Relaxed structures from a DFT study of these cases:
- a 2-atom Au cluster on bare α-Al2O3(0001)
- a single Au adatom on bare α-Al2O3(0001)
- a 3-atom Au cluster on bare α-Al2O3(0001)
- a 4-atom Au cluster on bare α-Al2O3(0001)
- a 5-atom Au cluster on bare α-Al2O3(0001)
- a 6-atom Au cluster on bare α-Al2O3(0001)

They can include metastable forms and reference structures, such as a clean host or a free molecule. Learned potentials proposed many of the starting structures, and made any amorphous part.

A slab (Al56Au2O84), relaxed in r2SCAN+rVV10 with the first 35 atoms held:
142
Lattice="12.5758 0 0 -6.2879 10.891 0 0 0 25.3" pbc="T T F"
Al 0.001 0 2
Al 8.085 1.556 2
Al 3.594 3.112 2
Al -0.897 4.668 2
Al 7.187 6.224 2
Al 2.696 7.78 2
Al -1.796 9.336 2
O 11.002 0.59 2.137
O 1.299 1.069 2.137
O 3.871 1.453 2.137
O 6.511 2.146 2.137
O 9.383 2.625 2.137
O -0.621 3.009 2.137
O 2.019 3.702 2.137
O 4.892 4.181 2.137
O 7.464 4.565 2.137
O -2.472 5.258 2.137
O 0.401 5.737 2.137
O 2.972 6.121 2.137
O 5.612 6.814 2.137
O -4.091 7.293 2.137
O -1.519 7.677 2.137
O 1.121 8.369 2.137
O 3.994 8.848 2.137
O 6.565 9.233 2.137
O -3.37 9.925 2.137
O -0.498 10.404 2.137
O 2.074 10.789 2.137
Al 5.39 1.038 3.002
Al 0.899 2.593 3.002
Al 8.984 4.149 3.002
Al 4.492 5.705 3.002
Al 0.001 7.261 3.002
Al -4.49 8.817 3.002
Al 3.594 10.373 3.002
Al 2.697 0.518 3.284
Al 10.784 2.079 3.285
Al 6.289 3.633 3.284
Al 1.794 5.185 3.285
Al -2.691 6.742 3.287
Al 5.394 8.294 3.283
Al 0.893 9.853 3.281
O 4.282 0.063 4.277
O 6.81 0.562 4.294
O 9.588 0.932 4.288
O -0.225 1.602 4.296
O 2.298 2.113 4.283
O 5.106 2.489 4.283
O 7.867 3.181 4.279
O 10.384 3.671 4.281
O 0.609 4.033 4.276
O 3.38 4.734 4.282
O 5.891 5.236 4.283
O 8.695 5.602 4.284
O -1.115 6.283 4.277
O 1.398 6.778 4.273
O 4.201 7.176 4.295
O 6.97 7.842 4.281
O -3.094 8.341 4.274
O -0.283 8.714 4.275
O 2.491 9.397 4.278
O 4.996 9.9 4.288
O -4.774 10.268 4.277
Al 8.087 1.587 5.188
Al 3.591 3.113 5.177
Al -0.894 4.667 5.181
Al 7.189 6.229 5.182
Al 2.668 7.767 5.168
Al -1.796 9.329 5.169
Al -6.264 10.874 5.192
Al 3.594 10.372 5.505
Al 5.391 1.036 5.583
Al 0.892 2.592 5.592
Al 8.989 4.163 5.591
Al 4.497 5.71 5.591
Al -0.011 7.254 5.619
Al -4.48 8.809 5.591
O 0.216 5.617 6.449
O -1.535 7.891 6.444
O 1.322 8.269 6.441
O 8.43 0.055 6.542
O 11.113 0.441 6.54
O 1.101 0.965 6.483
O 3.883 1.659 6.475
O 6.699 2.017 6.486
O 9.191 2.539 6.472
O -0.616 3.209 6.484
O 2.193 3.589 6.478
O 4.711 4.086 6.477
O 7.471 4.773 6.481
O -2.296 5.149 6.485
O 2.986 6.345 6.467
O 5.785 6.711 6.487
O 8.303 7.195 6.485
O 6.589 9.44 6.475
O -3.194 9.815 6.475
O -0.678 10.31 6.46
O 3.805 8.838 6.561
Al 2.709 0.51 7.476
Al 10.78 2.11 7.512
Al 6.29 3.633 7.481
Al 1.775 5.196 7.479
Al -2.664 6.746 7.493
Al 5.415 8.294 7.52
Al 0.856 9.822 7.452
Al -1.789 9.309 7.749
Al 8.087 1.563 7.796
Al 3.593 3.115 7.755
Al -0.884 4.704 7.771
Al 7.199 6.221 7.762
Al 2.667 7.742 7.757
Al -6.258 10.885 7.798
Al 3.642 10.397 8.171
O -0.266 8.858 8.548
O 6.958 0.426 8.62
O 9.617 1.14 8.597
O -0.383 1.532 8.623
O 2.482 1.999 8.62
O 5.116 2.691 8.619
O 7.685 3.09 8.638
O -2.008 3.584 8.639
O 0.626 4.252 8.632
O 3.191 4.64 8.618
O 6.067 5.117 8.626
O 8.715 5.809 8.632
O -1.265 6.223 8.619
O 1.518 6.673 8.576
O 4.2 7.353 8.623
O 6.801 7.737 8.646
O -2.909 8.224 8.636
O 2.331 9.325 8.634
O 5.181 9.777 8.607
O -4.741 10.469 8.639
O -2.182 10.844 8.614
Al 5.389 1.031 8.776
Al 0.91 2.598 8.782
Al 8.989 4.155 8.792
Al 4.492 5.701 8.791
Al -4.48 8.809 8.799
Al -0.003 7.257 9.189
Au 1.612 8.834 10.598
Au -0.063 7.333 11.745

A slab (Al56Au2O84), relaxed in r2SCAN+rVV10 with the first 35 atoms held:
142
Lattice="12.5758 0 0 -6.2879 10.891 0 0 0 25.3" pbc="T T F"
Al 0.001 0 2
Al 8.085 1.556 2
Al 3.594 3.112 2
Al -0.897 4.668 2
Al 7.187 6.224 2
Al 2.696 7.78 2
Al -1.796 9.336 2
O 11.002 0.59 2.137
O 1.299 1.069 2.137
O 3.871 1.453 2.137
O 6.511 2.146 2.137
O 9.383 2.625 2.137
O -0.621 3.009 2.137
O 2.019 3.702 2.137
O 4.892 4.181 2.137
O 7.464 4.565 2.137
O -2.472 5.258 2.137
O 0.401 5.737 2.137
O 2.972 6.121 2.137
O 5.612 6.814 2.137
O -4.091 7.293 2.137
O -1.519 7.677 2.137
O 1.121 8.369 2.137
O 3.994 8.848 2.137
O 6.565 9.233 2.137
O -3.37 9.925 2.137
O -0.498 10.404 2.137
O 2.074 10.789 2.137
Al 5.39 1.038 3.002
Al 0.899 2.593 3.002
Al 8.984 4.149 3.002
Al 4.492 5.705 3.002
Al 0.001 7.261 3.002
Al -4.49 8.817 3.002
Al 3.594 10.373 3.002
Al 2.697 0.518 3.284
Al 10.779 2.075 3.283
Al 6.29 3.631 3.284
Al 1.798 5.187 3.284
Al -2.695 6.743 3.284
Al 5.39 8.297 3.284
Al 0.899 9.854 3.283
O 4.277 0.063 4.282
O 6.793 0.561 4.281
O 9.595 0.93 4.278
O -0.214 1.618 4.283
O 2.3 2.118 4.283
O 5.103 2.49 4.281
O 7.871 3.174 4.28
O 10.386 3.672 4.279
O 0.61 4.044 4.282
O 3.376 4.729 4.283
O 5.89 5.23 4.278
O 8.698 5.602 4.281
O -1.112 6.289 4.278
O 1.402 6.785 4.281
O 4.202 7.157 4.281
O 6.972 7.842 4.282
O -3.089 8.342 4.282
O -0.287 8.714 4.282
O 2.48 9.396 4.281
O 4.995 9.894 4.28
O -4.778 10.27 4.283
Al 8.088 1.556 5.172
Al 3.597 3.112 5.177
Al -0.902 4.673 5.162
Al 7.186 6.221 5.174
Al 2.695 7.778 5.177
Al -1.796 9.337 5.177
Al -6.287 10.887 5.174
Al 5.394 1.039 5.585
Al 0.9 2.594 5.578
Al 8.98 4.152 5.603
Al 4.492 5.707 5.584
Al 0.001 7.266 5.585
Al -4.489 8.815 5.586
Al 3.59 10.367 5.581
O 8.376 0.105 6.478
O 11.178 0.473 6.469
O 1.113 0.982 6.485
O 3.883 1.662 6.475
O 6.689 2.037 6.475
O 9.205 2.522 6.464
O -0.616 3.215 6.479
O 2.186 3.587 6.485
O 4.706 4.089 6.478
O 7.462 4.782 6.463
O -2.286 5.145 6.474
O 0.219 5.643 6.472
O 2.982 6.328 6.479
O 5.783 6.704 6.478
O 8.302 7.198 6.479
O -1.508 7.882 6.481
O 1.296 8.259 6.478
O 3.809 8.754 6.478
O 6.577 9.443 6.479
O -3.196 9.813 6.479
O -0.68 10.311 6.478
Al 10.774 2.055 7.425
Al 2.703 0.518 7.477
Al 6.298 3.638 7.471
Al 1.799 5.191 7.476
Al -2.7 6.735 7.481
Al 5.39 8.298 7.476
Al 0.901 9.86 7.476
Al -0.894 4.689 7.728
Al 0.003 0 7.76
Al 8.09 1.575 7.755
Al 3.602 3.114 7.758
Al 7.189 6.22 7.753
Al 2.694 7.783 7.759
Al -1.794 9.333 7.759
O 6.973 0.457 8.621
O 9.615 1.149 8.614
O -0.41 1.54 8.613
O 2.483 2.002 8.622
O 5.121 2.698 8.62
O 7.693 3.098 8.609
O -2.048 3.574 8.6
O 0.607 4.252 8.62
O 3.192 4.638 8.623
O 6.067 5.119 8.626
O 8.703 5.801 8.621
O -1.297 6.189 8.627
O 1.571 6.673 8.622
O 4.213 7.365 8.625
O 6.787 7.749 8.619
O -2.916 8.226 8.624
O -0.274 8.922 8.626
O 2.296 9.307 8.625
O 5.165 9.79 8.622
O -4.767 10.477 8.625
O -2.189 10.861 8.622
Al 0.909 2.594 8.727
Al 5.397 1.04 8.776
Al 4.491 5.707 8.773
Al -0.002 7.264 8.786
Al -4.49 8.816 8.774
Al 3.59 10.378 8.779
Al 8.933 4.174 9.035
Au 10.521 3.372 10.756
Au 10.17 3.336 13.198

A slab (Al56Au2O84), relaxed in r2SCAN+rVV10 with the first 35 atoms held:
142
Lattice="12.5758 0 0 -6.2879 10.891 0 0 0 25.3" pbc="T T F"
Al 0.001 0 2
Al 8.085 1.556 2
Al 3.594 3.112 2
Al -0.897 4.668 2
Al 7.187 6.224 2
Al 2.696 7.78 2
Al -1.796 9.336 2
O 11.002 0.59 2.137
O 1.299 1.069 2.137
O 3.871 1.453 2.137
O 6.511 2.146 2.137
O 9.383 2.625 2.137
O -0.621 3.009 2.137
O 2.019 3.702 2.137
O 4.892 4.181 2.137
O 7.464 4.565 2.137
O -2.472 5.258 2.137
O 0.401 5.737 2.137
O 2.972 6.121 2.137
O 5.612 6.814 2.137
O -4.091 7.293 2.137
O -1.519 7.677 2.137
O 1.121 8.369 2.137
O 3.994 8.848 2.137
O 6.565 9.233 2.137
O -3.37 9.925 2.137
O -0.498 10.404 2.137
O 2.074 10.789 2.137
Al 5.39 1.038 3.002
Al 0.899 2.593 3.002
Al 8.984 4.149 3.002
Al 4.492 5.705 3.002
Al 0.001 7.261 3.002
Al -4.49 8.817 3.002
Al 3.594 10.373 3.002
Al 2.697 0.519 3.285
Al 10.781 2.075 3.283
Al 6.288 3.631 3.284
Al 1.797 5.186 3.284
Al -2.694 6.743 3.283
Al 5.391 8.298 3.284
Al 0.898 9.854 3.282
O 4.277 0.063 4.28
O 6.792 0.56 4.279
O 9.593 0.933 4.282
O -0.217 1.617 4.283
O 2.297 2.118 4.278
O 5.104 2.491 4.282
O 7.871 3.177 4.279
O 10.384 3.673 4.282
O 0.609 4.045 4.281
O 3.379 4.73 4.283
O 5.894 5.229 4.283
O 8.696 5.602 4.283
O -1.113 6.285 4.282
O 1.403 6.782 4.281
O 4.205 7.158 4.283
O 6.972 7.842 4.282
O -3.089 8.34 4.281
O -0.286 8.71 4.279
O 2.481 9.397 4.283
O 4.995 9.897 4.283
O -4.778 10.269 4.282
Al 0.003 0 5.177
Al 8.081 1.559 5.162
Al 3.592 3.109 5.175
Al -0.898 4.667 5.177
Al 7.187 6.225 5.178
Al 2.697 7.776 5.174
Al -1.793 9.336 5.171
Al 5.386 1.041 5.603
Al 0.899 2.595 5.584
Al 8.984 4.154 5.586
Al 4.494 5.702 5.586
Al -0.003 7.255 5.582
Al -4.488 8.818 5.585
Al 3.596 10.373 5.58
O 8.366 0.104 6.477
O 11.171 0.476 6.484
O 1.113 0.977 6.479
O 3.869 1.67 6.464
O 6.696 2.033 6.475
O 9.203 2.531 6.473
O -0.611 3.216 6.479
O 2.189 3.592 6.479
O 4.71 4.085 6.482
O 7.475 4.77 6.482
O -2.297 5.147 6.479
O 0.216 5.642 6.478
O 2.984 6.33 6.48
O 5.786 6.701 6.481
O 8.302 7.199 6.479
O -1.505 7.885 6.478
O 1.298 8.253 6.468
O 3.808 8.759 6.485
O 6.577 9.441 6.477
O -3.192 9.816 6.475
O -0.676 10.301 6.462
Al 0.893 9.837 7.421
Al 2.705 0.526 7.471
Al 10.783 2.078 7.476
Al 6.283 3.622 7.483
Al 1.797 5.186 7.477
Al -2.692 6.748 7.476
Al 5.396 8.297 7.477
Al 8.09 1.577 7.728
Al 0.008 0.001 7.758
Al 3.597 3.108 7.754
Al -0.899 4.671 7.759
Al 7.189 6.221 7.759
Al 2.697 7.78 7.759
Al -1.792 9.352 7.753
O 6.935 0.46 8.597
O 9.589 1.139 8.62
O -0.401 1.525 8.624
O 2.474 2.006 8.627
O 5.11 2.688 8.625
O 7.686 3.075 8.628
O -2.022 3.561 8.623
O 0.62 4.253 8.625
O 3.194 4.637 8.621
O 6.067 5.114 8.626
O 8.709 5.809 8.627
O -1.296 6.196 8.626
O 1.572 6.679 8.623
O 4.215 7.366 8.626
O 6.793 7.749 8.623
O -2.908 8.236 8.621
O -0.266 8.929 8.615
O 2.286 9.32 8.615
O 5.177 9.782 8.625
O -4.761 10.477 8.621
O -2.188 10.876 8.607
Al 3.604 10.373 8.743
Al 0.899 2.595 8.769
Al 8.98 4.151 8.783
Al 4.492 5.705 8.772
Al -0.003 7.267 8.782
Al -4.485 8.819 8.775
Al 5.341 1.059 9.032
Au 6.913 0.169 10.74
Au 6.542 0.025 13.174

A slab (Al56Au2O84), relaxed in PBEsol with the first 35 atoms held:
142
Lattice="12.5758 0 0 -6.2879 10.891 0 0 0 25.3" pbc="T T F"
Al 0.001 0 2
Al 8.085 1.556 2
Al 3.594 3.112 2
Al -0.897 4.668 2
Al 7.187 6.224 2
Al 2.696 7.78 2
Al -1.796 9.336 2
O 11.002 0.59 2.137
O 1.299 1.069 2.137
O 3.871 1.453 2.137
O 6.511 2.146 2.137
O 9.383 2.625 2.137
O -0.621 3.009 2.137
O 2.019 3.702 2.137
O 4.892 4.181 2.137
O 7.464 4.565 2.137
O -2.472 5.258 2.137
O 0.401 5.737 2.137
O 2.972 6.121 2.137
O 5.612 6.814 2.137
O -4.091 7.293 2.137
O -1.519 7.677 2.137
O 1.121 8.369 2.137
O 3.994 8.848 2.137
O 6.565 9.233 2.137
O -3.37 9.925 2.137
O -0.498 10.404 2.137
O 2.074 10.789 2.137
Al 5.39 1.038 3.002
Al 0.899 2.593 3.002
Al 8.984 4.149 3.002
Al 4.492 5.705 3.002
Al 0.001 7.261 3.002
Al -4.49 8.817 3.002
Al 3.594 10.373 3.002
Al 2.697 0.518 3.296
Al 10.784 2.08 3.297
Al 6.289 3.633 3.296
Al 1.794 5.185 3.297
Al -2.691 6.742 3.299
Al 5.394 8.294 3.294
Al 0.893 9.853 3.293
O 4.282 0.064 4.286
O 6.81 0.56 4.304
O 9.589 0.934 4.296
O -0.227 1.603 4.306
O 2.298 2.111 4.292
O 5.108 2.489 4.293
O 7.866 3.183 4.289
O 10.384 3.67 4.292
O 0.611 4.032 4.285
O 3.379 4.735 4.291
O 5.891 5.235 4.292
O 8.697 5.603 4.293
O -1.116 6.284 4.287
O 1.397 6.776 4.282
O 4.203 7.176 4.305
O 6.968 7.844 4.29
O -3.096 8.34 4.282
O -0.281 8.714 4.285
O 2.489 9.398 4.286
O 4.997 9.897 4.297
O -4.773 10.268 4.286
Al 8.087 1.587 5.202
Al 3.591 3.112 5.19
Al -0.893 4.667 5.195
Al 7.188 6.229 5.196
Al 2.667 7.767 5.181
Al -1.796 9.327 5.182
Al -6.264 10.874 5.205
Al 3.594 10.372 5.516
Al 5.391 1.035 5.597
Al 0.891 2.592 5.605
Al 8.989 4.164 5.605
Al 4.497 5.71 5.604
Al -0.01 7.254 5.635
Al -4.48 8.809 5.604
O 1.101 0.967 6.502
O 3.884 1.658 6.494
O 6.698 2.016 6.506
O 9.191 2.54 6.493
O -0.615 3.208 6.504
O 2.192 3.588 6.496
O 4.712 4.087 6.496
O 7.472 4.772 6.501
O -2.296 5.15 6.508
O 0.216 5.614 6.466
O 2.986 6.344 6.485
O 5.783 6.711 6.507
O 8.303 7.197 6.505
O -1.537 7.892 6.46
O 1.324 8.271 6.459
O 6.59 9.438 6.495
O -3.196 9.817 6.493
O -0.679 10.309 6.482
O 8.432 0.052 6.562
O 11.112 0.442 6.556
O 3.804 8.841 6.581
Al 2.708 0.51 7.503
Al 10.78 2.11 7.541
Al 6.292 3.633 7.507
Al 1.774 5.196 7.504
Al -2.662 6.747 7.522
Al 5.413 8.295 7.548
Al 0.856 9.819 7.483
Al 8.088 1.562 7.824
Al 3.593 3.115 7.779
Al -0.883 4.707 7.799
Al 7.2 6.222 7.788
Al 2.664 7.742 7.785
Al -1.79 9.307 7.774
Al -6.261 10.885 7.825
Al 3.642 10.398 8.173
O 9.62 1.143 8.629
O 3.182 4.637 8.649
O 1.521 6.667 8.608
O -0.267 8.859 8.586
O 5.18 9.774 8.639
O -2.192 10.838 8.648
O 6.964 0.419 8.652
O -0.392 1.529 8.657
O 2.49 1.993 8.653
O 5.117 2.701 8.652
O 7.677 3.085 8.673
O -2 3.58 8.674
O 0.628 4.262 8.668
O 6.076 5.111 8.661
O 8.717 5.82 8.667
O -1.268 6.224 8.661
O 4.2 7.361 8.655
O 6.789 7.733 8.682
O -2.906 8.22 8.667
O 2.329 9.326 8.672
O -4.742 10.48 8.675
Al 5.388 1.031 8.767
Al 0.911 2.599 8.774
Al 8.989 4.155 8.785
Al 4.493 5.7 8.783
Al -4.484 8.81 8.792
Al 0.002 7.257 9.245
Au 1.63 8.814 10.619
Au 0.027 7.282 11.816

A slab (Al56Au2O84), relaxed in rev-vdW-DF2 with the first 35 atoms held:
142
Lattice="12.5758 0 0 -6.2879 10.891 0 0 0 25.3" pbc="T T F"
Al 0.001 0 2
Al 8.085 1.556 2
Al 3.594 3.112 2
Al -0.897 4.668 2
Al 7.187 6.224 2
Al 2.696 7.78 2
Al -1.796 9.336 2
O 11.002 0.59 2.137
O 1.299 1.069 2.137
O 3.871 1.453 2.137
O 6.511 2.146 2.137
O 9.383 2.625 2.137
O -0.621 3.009 2.137
O 2.019 3.702 2.137
O 4.892 4.181 2.137
O 7.464 4.565 2.137
O -2.472 5.258 2.137
O 0.401 5.737 2.137
O 2.972 6.121 2.137
O 5.612 6.814 2.137
O -4.091 7.293 2.137
O -1.519 7.677 2.137
O 1.121 8.369 2.137
O 3.994 8.848 2.137
O 6.565 9.233 2.137
O -3.37 9.925 2.137
O -0.498 10.404 2.137
O 2.074 10.789 2.137
Al 5.39 1.038 3.002
Al 0.899 2.593 3.002
Al 8.984 4.149 3.002
Al 4.492 5.705 3.002
Al 0.001 7.261 3.002
Al -4.49 8.817 3.002
Al 3.594 10.373 3.002
Al 2.697 0.518 3.304
Al 10.784 2.079 3.305
Al 6.289 3.633 3.304
Al 1.794 5.184 3.304
Al -2.692 6.742 3.306
Al 5.394 8.295 3.302
Al 0.893 9.854 3.301
O 4.28 0.064 4.295
O 6.81 0.559 4.313
O 9.59 0.934 4.307
O -0.227 1.603 4.316
O 2.298 2.111 4.301
O 5.108 2.49 4.302
O 7.865 3.182 4.298
O 10.384 3.669 4.3
O 0.611 4.035 4.294
O 3.378 4.735 4.3
O 5.891 5.234 4.302
O 8.696 5.604 4.302
O -1.116 6.283 4.296
O 1.398 6.776 4.291
O 4.203 7.177 4.314
O 6.968 7.843 4.299
O -3.094 8.339 4.293
O -0.281 8.716 4.294
O 2.488 9.398 4.298
O 4.996 9.897 4.308
O -4.772 10.269 4.296
Al 8.087 1.587 5.212
Al 3.591 3.113 5.201
Al -0.894 4.667 5.205
Al 7.189 6.229 5.206
Al 2.668 7.767 5.192
Al -1.796 9.329 5.194
Al -6.264 10.875 5.216
Al 3.594 10.372 5.541
Al 5.391 1.036 5.616
Al 0.893 2.593 5.625
Al 8.989 4.163 5.624
Al 4.497 5.71 5.623
Al -0.011 7.254 5.649
Al -4.48 8.809 5.624
O 1.106 0.964 6.519
O 3.88 1.658 6.512
O 6.698 2.021 6.523
O 9.193 2.536 6.509
O -0.619 3.209 6.52
O 2.193 3.593 6.514
O 4.713 4.085 6.514
O 7.468 4.771 6.518
O -2.296 5.152 6.521
O 0.218 5.617 6.487
O 2.984 6.343 6.503
O 5.786 6.714 6.523
O 8.306 7.192 6.522
O -1.535 7.89 6.482
O 1.32 8.27 6.48
O 6.587 9.438 6.512
O -3.194 9.819 6.512
O -0.677 10.308 6.497
O 8.425 0.053 6.581
O 11.116 0.446 6.578
O 3.807 8.834 6.601
Al 2.71 0.511 7.519
Al 6.29 3.633 7.523
Al 1.776 5.195 7.522
Al -2.666 6.745 7.536
Al 0.853 9.821 7.496
Al 10.78 2.111 7.552
Al 5.416 8.293 7.561
Al 8.086 1.565 7.84
Al 3.593 3.116 7.8
Al -0.885 4.704 7.817
Al 7.2 6.22 7.808
Al 2.667 7.739 7.802
Al -1.79 9.309 7.796
Al -6.256 10.886 7.841
Al 3.643 10.398 8.253
O 1.52 6.67 8.635
O -0.266 8.859 8.612
O 6.962 0.424 8.682
O 9.616 1.148 8.661
O -0.387 1.53 8.684
O 2.486 1.997 8.683
O 5.116 2.696 8.681
O 7.681 3.088 8.701
O -2.003 3.582 8.7
O 0.626 4.256 8.693
O 3.187 4.638 8.681
O 6.071 5.114 8.688
O 8.715 5.814 8.696
O -1.269 6.222 8.678
O 4.2 7.357 8.685
O 6.796 7.733 8.708
O -2.908 8.223 8.695
O 2.326 9.32 8.701
O 5.188 9.774 8.671
O -4.741 10.475 8.703
O -2.187 10.842 8.678
Al 5.389 1.032 8.862
Al 0.91 2.598 8.869
Al 8.99 4.154 8.879
Al 4.492 5.7 8.876
Al -4.482 8.81 8.885
Al -0.003 7.254 9.263
Au 1.631 8.838 10.689
Au -0.028 7.277 11.836

A slab (Al56Au2O84), relaxed in PBEsol with the first 35 atoms held:
142
Lattice="12.5758 0 0 -6.2879 10.891 0 0 0 25.3" pbc="T T F"
Al 0.001 0 2
Al 8.085 1.556 2
Al 3.594 3.112 2
Al -0.897 4.668 2
Al 7.187 6.224 2
Al 2.696 7.78 2
Al -1.796 9.336 2
O 11.002 0.59 2.137
O 1.299 1.069 2.137
O 3.871 1.453 2.137
O 6.511 2.146 2.137
O 9.383 2.625 2.137
O -0.621 3.009 2.137
O 2.019 3.702 2.137
O 4.892 4.181 2.137
O 7.464 4.565 2.137
O -2.472 5.258 2.137
O 0.401 5.737 2.137
O 2.972 6.121 2.137
O 5.612 6.814 2.137
O -4.091 7.293 2.137
O -1.519 7.677 2.137
O 1.121 8.369 2.137
O 3.994 8.848 2.137
O 6.565 9.233 2.137
O -3.37 9.925 2.137
O -0.498 10.404 2.137
O 2.074 10.789 2.137
Al 5.39 1.038 3.002
Al 0.899 2.593 3.002
Al 8.984 4.149 3.002
Al 4.492 5.705 3.002
Al 0.001 7.261 3.002
Al -4.49 8.817 3.002
Al 3.594 10.373 3.002
Al 2.697 0.519 3.296
Al 10.779 2.075 3.294
Al 6.29 3.631 3.296
Al 1.798 5.187 3.295
Al -2.695 6.742 3.296
Al 5.391 8.297 3.296
Al 0.899 9.854 3.295
O 4.276 0.065 4.291
O 6.792 0.559 4.291
O 9.597 0.93 4.287
O -0.215 1.619 4.293
O 2.299 2.116 4.292
O 5.105 2.49 4.291
O 7.869 3.176 4.29
O 10.385 3.67 4.289
O 0.611 4.045 4.292
O 3.375 4.73 4.293
O 5.889 5.228 4.287
O 8.7 5.603 4.291
O -1.113 6.291 4.288
O 1.401 6.783 4.291
O 4.204 7.157 4.29
O 6.971 7.843 4.292
O -3.089 8.34 4.292
O -0.285 8.714 4.292
O 2.479 9.398 4.29
O 4.995 9.892 4.29
O -4.775 10.27 4.292
Al 8.089 1.557 5.186
Al 3.596 3.112 5.19
Al -0.903 4.673 5.176
Al 7.186 6.22 5.187
Al 2.695 7.778 5.19
Al -1.795 9.337 5.191
Al -6.286 10.887 5.187
Al 5.395 1.04 5.599
Al 0.899 2.594 5.593
Al 8.979 4.153 5.619
Al 4.492 5.707 5.597
Al 0.001 7.266 5.599
Al -4.489 8.814 5.599
Al 3.59 10.367 5.594
O 8.378 0.104 6.499
O 11.177 0.472 6.489
O 1.113 0.983 6.505
O 3.884 1.661 6.495
O 6.689 2.038 6.495
O 9.206 2.522 6.483
O -0.617 3.215 6.501
O 2.185 3.587 6.504
O 4.706 4.09 6.498
O 7.46 4.782 6.481
O -2.286 5.144 6.494
O 0.221 5.644 6.491
O 2.983 6.327 6.498
O 5.781 6.704 6.498
O 8.303 7.198 6.5
O -1.507 7.881 6.501
O 1.295 8.259 6.498
O 3.809 8.755 6.497
O 6.578 9.441 6.498
O -3.197 9.813 6.499
O -0.68 10.312 6.498
Al 2.702 0.518 7.504
Al 10.773 2.057 7.455
Al 6.3 3.639 7.498
Al 1.799 5.191 7.503
Al -2.7 6.733 7.509
Al 5.39 8.298 7.503
Al 0.902 9.86 7.503
Al 0.002 0 7.785
Al 8.091 1.575 7.781
Al 3.602 3.113 7.784
Al -0.894 4.69 7.755
Al 7.19 6.219 7.778
Al 2.694 7.783 7.784
Al -1.794 9.333 7.784
O -0.418 1.537 8.646
O 7.686 3.095 8.646
O -2.042 3.57 8.643
O 6.982 0.451 8.655
O 9.616 1.159 8.65
O 2.49 1.997 8.657
Al 0.909 2.595 8.721
O 5.123 2.708 8.654
O 0.608 4.262 8.653
O 3.184 4.633 8.657
O 6.075 5.113 8.661
O 8.704 5.808 8.657
O -1.305 6.186 8.662
O 1.579 6.667 8.656
O 4.214 7.375 8.659
O 6.779 7.744 8.653
O -2.908 8.22 8.659
O -0.273 8.932 8.66
O 2.287 9.303 8.66
O 5.173 9.783 8.656
O -4.766 10.486 8.659
O -2.198 10.857 8.656
Al 5.397 1.04 8.767
Al 4.492 5.707 8.763
Al -0.002 7.265 8.779
Al -4.49 8.816 8.765
Al 3.59 10.377 8.771
Al 8.93 4.175 9.074
Au 10.522 3.372 10.79
Au 10.184 3.334 13.23
